Relaxed structures from a DFT study of CH2CCH2 adsorbed on Al-terminated θ-CuAl2(001)

They can include metastable forms and reference structures, such as a clean host or a free molecule. Learned potentials proposed many of the starting structures, and made any amorphous part.

A slab (Al64C3Cu24H4), relaxed in rev-vdW-DF2 with the first 48 atoms held:
95
Lattice="12.0884 0 0 0 12.0884 0 0 0 22.5" pbc="T T F"
Al 3.979 0.957 6
Al 10.023 0.957 6
Al 0.957 2.065 6
Al 7.001 2.065 6
Al 5.088 3.979 6
Al 11.132 3.979 6
Al 2.065 5.088 6
Al 8.11 5.088 6
Al 3.979 7.001 6
Al 10.023 7.001 6
Al 0.957 8.11 6
Al 7.001 8.11 6
Al 5.088 10.023 6
Al 11.132 10.023 6
Al 2.065 11.132 6
Al 8.11 11.132 6
Cu 0 0 7.218
Cu 6.044 0 7.218
Cu 3.022 3.022 7.218
Cu 9.066 3.022 7.218
Cu 0 6.044 7.218
Cu 6.044 6.044 7.218
Cu 3.022 9.066 7.218
Cu 9.066 9.066 7.218
Al 2.065 0.957 8.435
Al 8.11 0.957 8.435
Al 5.088 2.065 8.435
Al 11.132 2.065 8.435
Al 0.957 3.979 8.435
Al 7.001 3.979 8.435
Al 3.979 5.088 8.435
Al 10.023 5.088 8.435
Al 2.065 7.001 8.435
Al 8.11 7.001 8.435
Al 5.088 8.11 8.435
Al 11.132 8.11 8.435
Al 0.957 10.023 8.435
Al 7.001 10.023 8.435
Al 3.979 11.132 8.435
Al 10.023 11.132 8.435
Cu 0 0 9.653
Cu 6.044 0 9.653
Cu 3.022 3.022 9.653
Cu 9.066 3.022 9.653
Cu 0 6.044 9.653
Cu 6.044 6.044 9.653
Cu 3.022 9.066 9.653
Cu 9.066 9.066 9.653
Al 3.969 0.944 10.819
Al 0.939 2.068 10.8
Al 6.991 2.076 10.78
Al 5.089 3.977 10.82
Al 11.135 3.961 10.8
Al 8.123 5.097 10.819
Al 10.01 6.991 10.819
Al 0.955 8.111 10.82
Al 6.998 8.128 10.8
Al 5.106 10.02 10.8
Al 11.142 10.013 10.78
Al 2.075 11.145 10.819
Al 10.036 0.97 10.911
Al 2.059 5.082 10.861
Al 3.985 7.007 10.861
Al 8.096 11.119 10.911
Cu 12.086 0.029 12.12
Cu 2.998 3.022 12.137
Cu 9.095 3.02 12.12
Cu 0 6.02 12.137
Cu 6.044 6.069 12.137
Cu 3.046 9.066 12.137
Cu 9.037 9.069 12.12
Cu 6.046 12.06 12.12
Al 2.08 0.928 13.123
Al 8.035 1.031 13.095
Al 5.113 2.087 13.098
Al 0.735 3.757 13.064
Al 6.98 3.953 13.098
Al 3.948 5.118 13.118
Al 9.994 5.102 13.122
Al 2.096 6.97 13.118
Al 8.138 6.987 13.123
Al 11.153 8.135 13.098
Al 5.309 8.331 13.064
Al 0.931 10.002 13.097
Al 10.095 11.059 13.093
Al 3.964 11.161 13.122
Al 10.972 1.905 13.606
Al 7.16 10.183 13.606
C 9.066 0 14.459
C 10.035 0.967 15.166
C 8.099 11.119 15.166
H 10.777 0.446 15.803
H 9.517 1.707 15.807
H 8.619 10.377 15.803
H 7.358 11.637 15.807

A slab (Al64C3Cu24H4), relaxed in rev-vdW-DF2 with the first 48 atoms held:
95
Lattice="12.0884 0 0 0 12.0884 0 0 0 22.5" pbc="T T F"
Al 3.979 0.957 6
Al 10.023 0.957 6
Al 0.957 2.065 6
Al 7.001 2.065 6
Al 5.088 3.979 6
Al 11.132 3.979 6
Al 2.065 5.088 6
Al 8.11 5.088 6
Al 3.979 7.001 6
Al 10.023 7.001 6
Al 0.957 8.11 6
Al 7.001 8.11 6
Al 5.088 10.023 6
Al 11.132 10.023 6
Al 2.065 11.132 6
Al 8.11 11.132 6
Cu 0 0 7.218
Cu 6.044 0 7.218
Cu 3.022 3.022 7.218
Cu 9.066 3.022 7.218
Cu 0 6.044 7.218
Cu 6.044 6.044 7.218
Cu 3.022 9.066 7.218
Cu 9.066 9.066 7.218
Al 2.065 0.957 8.435
Al 8.11 0.957 8.435
Al 5.088 2.065 8.435
Al 11.132 2.065 8.435
Al 0.957 3.979 8.435
Al 7.001 3.979 8.435
Al 3.979 5.088 8.435
Al 10.023 5.088 8.435
Al 2.065 7.001 8.435
Al 8.11 7.001 8.435
Al 5.088 8.11 8.435
Al 11.132 8.11 8.435
Al 0.957 10.023 8.435
Al 7.001 10.023 8.435
Al 3.979 11.132 8.435
Al 10.023 11.132 8.435
Cu 0 0 9.653
Cu 6.044 0 9.653
Cu 3.022 3.022 9.653
Cu 9.066 3.022 9.653
Cu 0 6.044 9.653
Cu 6.044 6.044 9.653
Cu 3.022 9.066 9.653
Cu 9.066 9.066 9.653
Al 10.008 0.941 10.799
Al 3.982 0.965 10.845
Al 0.936 2.099 10.821
Al 6.986 2.091 10.811
Al 5.103 3.98 10.816
Al 11.116 3.996 10.798
Al 2.07 5.101 10.819
Al 3.977 6.976 10.818
Al 0.954 8.121 10.818
Al 7.009 8.106 10.783
Al 5.114 10.007 10.813
Al 11.152 10.027 10.805
Al 8.123 11.143 10.798
Al 2.091 11.157 10.8
Al 8.115 5.08 10.945
Al 9.975 6.964 10.886
Cu 0 0.027 12.111
Cu 6.03 0.011 12.126
Cu 3.026 3.023 12.138
Cu 9.055 2.994 12.086
Cu 3.038 9.057 12.114
Cu 9.086 9.073 12.105
Cu 6.081 6.03 12.156
Cu 12.046 6.067 12.155
Al 11.269 8.268 13.026
Al 2.095 0.923 13.1
Al 8.135 0.905 13.085
Al 11.143 2.082 13.09
Al 5.216 2.201 13.066
Al 0.934 3.964 13.104
Al 3.973 5.098 13.126
Al 2.115 6.955 13.095
Al 5.104 8.148 13.09
Al 6.987 10.041 13.091
Al 1.025 10.098 13.145
Al 3.941 11.153 13.1
Al 10.018 11.159 13.114
Al 7.089 4.035 13.345
Al 10.251 4.813 13.306
Al 7.822 7.342 13.308
C 8.972 5.334 14.8
C 8.71 6.723 15.079
H 9.594 7.38 15.075
C 8.065 4.348 15.244
H 8.413 3.308 15.276
H 8.043 6.938 15.931
H 7.339 4.608 16.028
